Relaxed structures: P4/nmm LaOCl(001) on Fd-3m Ge(110)

4 cells of LaOCl(001) on 3 of Ge(110), with [110] along [001]; the film is strained by +3.5% and −2.4% in the plane and −0.3% along its normal. The learned potential PET-MAD placed the film on the substrate, for up to three pairs of terminations. DFT then relaxed up to 6 Å on each side of the interface, with the rest of the substrate held and the rest of the film rigid, and the same atoms of each slab alone.

The interface (24 Cl, 66 Ge, 6 H, 24 La and 24 O atoms), relaxed in r2SCAN+rVV10:
144
Lattice="0 5.658 0 -12.0024 0 0 0 0 56" pbc="T T F"
H -11.991 1.942 6.542
H -7.991 1.942 6.542
H -3.99 1.942 6.542
H -10.001 5.136 6.538
H -6 5.136 6.538
H -1.999 5.136 6.538
Ge -11.999 2.852 7.784
Ge -7.998 2.852 7.784
Ge -3.997 2.852 7.784
Ge -9.998 4.229 7.784
Ge -5.997 4.229 7.784
Ge -1.997 4.229 7.784
Ge -9.998 0.001 9.755
Ge -5.998 0.001 9.755
Ge -1.997 0.001 9.755
Ge -11.998 1.418 9.755
Ge -7.998 1.418 9.755
Ge -3.997 1.418 9.755
Ge -12.001 2.829 11.758
Ge -8 2.829 11.758
Ge -3.999 2.829 11.758
Ge -9.999 4.246 11.757
Ge -5.999 4.246 11.757
Ge -1.998 4.246 11.757
Ge -10.002 0 13.758
Ge -6.001 0 13.758
Ge -2 0 13.758
Ge -8.002 1.415 13.758
Ge -4.001 1.415 13.758
Ge 0 1.415 13.758
Ge -8.002 2.829 15.759
Ge -4.001 2.829 15.759
Ge 0 2.829 15.759
Ge -10.002 4.244 15.759
Ge -6.001 4.244 15.759
Ge -2 4.244 15.759
Ge -10.002 0 17.759
Ge -6.001 0 17.759
Ge -2 0 17.759
Ge -8.002 1.415 17.759
Ge -4.001 1.415 17.759
Ge 0 1.415 17.759
Ge -8.002 2.829 19.759
Ge -4.001 2.829 19.759
Ge 0 2.829 19.759
Ge -10.002 4.244 19.759
Ge -6.001 4.244 19.759
Ge -2 4.244 19.759
Ge -10.002 0 21.76
Ge -6.001 0 21.76
Ge -2 0 21.76
Ge -8.002 1.415 21.76
Ge -4.001 1.415 21.76
Ge 0 1.415 21.76
Ge -3.995 2.846 23.744
Ge -6.022 4.226 23.741
Ge -1.968 4.233 23.748
Ge -11.964 2.829 23.776
Ge -8.027 2.818 23.777
Ge -9.988 4.3 23.81
Ge -6.056 0.016 25.735
Ge -3.99 1.328 25.701
Ge -11.966 1.433 25.829
Ge -1.953 5.622 25.752
Ge -8.001 1.51 25.855
Ge -9.984 5.625 25.912
Ge -3.892 3.122 27.321
Ge -11.971 3.321 27.4
Ge -6.196 3.852 27.365
Ge -2.041 4.567 28.025
Ge -8.084 2.545 28.14
Ge -9.872 4.373 28.093
Cl -3.753 2.157 30.381
Cl -6.571 5.026 30.39
Cl -10.056 2.121 30.622
Cl -0.67 5.037 30.749
La -6.762 2.17 31.818
La -9.823 4.999 31.879
La -3.759 5.006 31.882
La -0.762 2.174 31.979
O -8.253 0.754 33.026
O -8.254 3.586 33.02
O -5.274 3.583 33.047
O -5.273 0.766 33.053
O -2.302 0.766 33.12
O -2.3 3.589 33.114
O -11.266 0.757 33.184
O -11.266 3.59 33.171
La -6.776 5.001 34.243
La -9.739 2.171 34.291
La -3.796 2.177 34.302
La -0.78 5.004 34.333
Cl -6.771 2.175 35.628
Cl -0.77 2.175 35.628
Cl -9.771 5.004 35.628
Cl -3.77 5.004 35.628
Cl -9.771 2.174 37.419
Cl -3.77 2.174 37.419
Cl -6.77 5.003 37.419
Cl -0.769 5.003 37.419
La -6.773 2.174 38.755
La -0.772 2.174 38.755
La -9.774 5.003 38.755
La -3.772 5.003 38.755
O -11.273 0.761 39.96
O -8.275 0.761 39.957
O -5.272 0.761 39.96
O -2.274 0.761 39.957
O -11.276 3.59 39.957
O -8.272 3.59 39.96
O -5.275 3.59 39.957
O -2.271 3.59 39.96
La -9.773 2.177 41.161
La -3.772 2.177 41.161
La -6.772 5.006 41.161
La -0.771 5.006 41.161
Cl -6.771 2.175 42.498
Cl -0.77 2.175 42.498
Cl -9.771 5.004 42.498
Cl -3.77 5.004 42.498
Cl -9.771 2.174 44.288
Cl -3.77 2.174 44.288
Cl -6.77 5.003 44.288
Cl -0.769 5.003 44.288
La -6.776 2.176 45.641
La -0.774 2.176 45.641
La -9.776 5.005 45.641
La -3.775 5.005 45.641
O -11.272 0.761 46.838
O -8.275 0.761 46.838
O -5.271 0.761 46.838
O -2.274 0.761 46.838
O -11.276 3.59 46.838
O -8.271 3.59 46.838
O -5.274 3.59 46.838
O -2.27 3.59 46.838
La -9.773 2.177 48.039
La -3.772 2.177 48.039
La -6.773 5.006 48.039
La -0.771 5.006 48.039
Cl -6.774 2.174 49.454
Cl -0.772 2.174 49.454
Cl -9.774 5.003 49.454
Cl -3.773 5.003 49.454

The strained slab of P4/nmm LaOCl(001) alone (24 Cl, 24 La and 24 O atoms), relaxed in r2SCAN+rVV10:
72
Lattice="0 5.658 0 -12.0024 0 0 0 0 32" pbc="T T F"
Cl -9.747 2.187 6.53
Cl -3.743 2.186 6.53
Cl -6.746 5.015 6.53
Cl -0.74 5.016 6.53
La -6.744 2.188 7.928
La -0.742 2.188 7.928
La -9.745 5.016 7.928
La -3.743 5.017 7.928
O -11.245 0.773 9.131
O -8.245 0.772 9.13
O -5.244 0.772 9.13
O -2.244 0.772 9.13
O -11.245 3.601 9.131
O -8.245 3.601 9.13
O -5.244 3.601 9.13
O -2.243 3.602 9.13
La -9.744 2.187 10.333
La -3.744 2.187 10.332
La -6.744 5.016 10.332
La -0.743 5.016 10.333
Cl -6.745 2.186 11.672
Cl -0.744 2.186 11.672
Cl -9.745 5.015 11.672
Cl -3.744 5.015 11.672
Cl -9.745 2.185 13.462
Cl -3.744 2.185 13.462
Cl -6.744 5.014 13.462
Cl -0.743 5.014 13.462
La -6.747 2.186 14.798
La -0.746 2.186 14.798
La -9.748 5.015 14.798
La -3.746 5.015 14.798
O -11.247 0.772 16.003
O -8.249 0.772 16.001
O -5.246 0.772 16.003
O -2.248 0.772 16.001
O -11.25 3.601 16.001
O -8.246 3.601 16.003
O -5.249 3.601 16.001
O -2.245 3.601 16.003
La -9.747 2.188 17.205
La -3.746 2.188 17.205
La -6.746 5.017 17.205
La -0.745 5.017 17.205
Cl -6.745 2.186 18.541
Cl -0.744 2.186 18.541
Cl -9.745 5.015 18.541
Cl -3.744 5.015 18.541
Cl -9.745 2.185 20.331
Cl -3.744 2.185 20.331
Cl -6.744 5.014 20.331
Cl -0.743 5.014 20.331
La -6.75 2.187 21.685
La -0.748 2.187 21.685
La -9.75 5.016 21.685
La -3.749 5.016 21.685
O -11.246 0.772 22.881
O -8.249 0.773 22.881
O -5.245 0.772 22.881
O -2.248 0.773 22.881
O -11.25 3.602 22.881
O -8.245 3.601 22.881
O -5.248 3.602 22.881
O -2.244 3.601 22.881
La -9.747 2.188 24.083
La -3.746 2.188 24.083
La -6.747 5.017 24.083
La -0.746 5.017 24.083
Cl -6.748 2.186 25.498
Cl -0.746 2.186 25.498
Cl -9.748 5.015 25.498
Cl -3.747 5.015 25.498
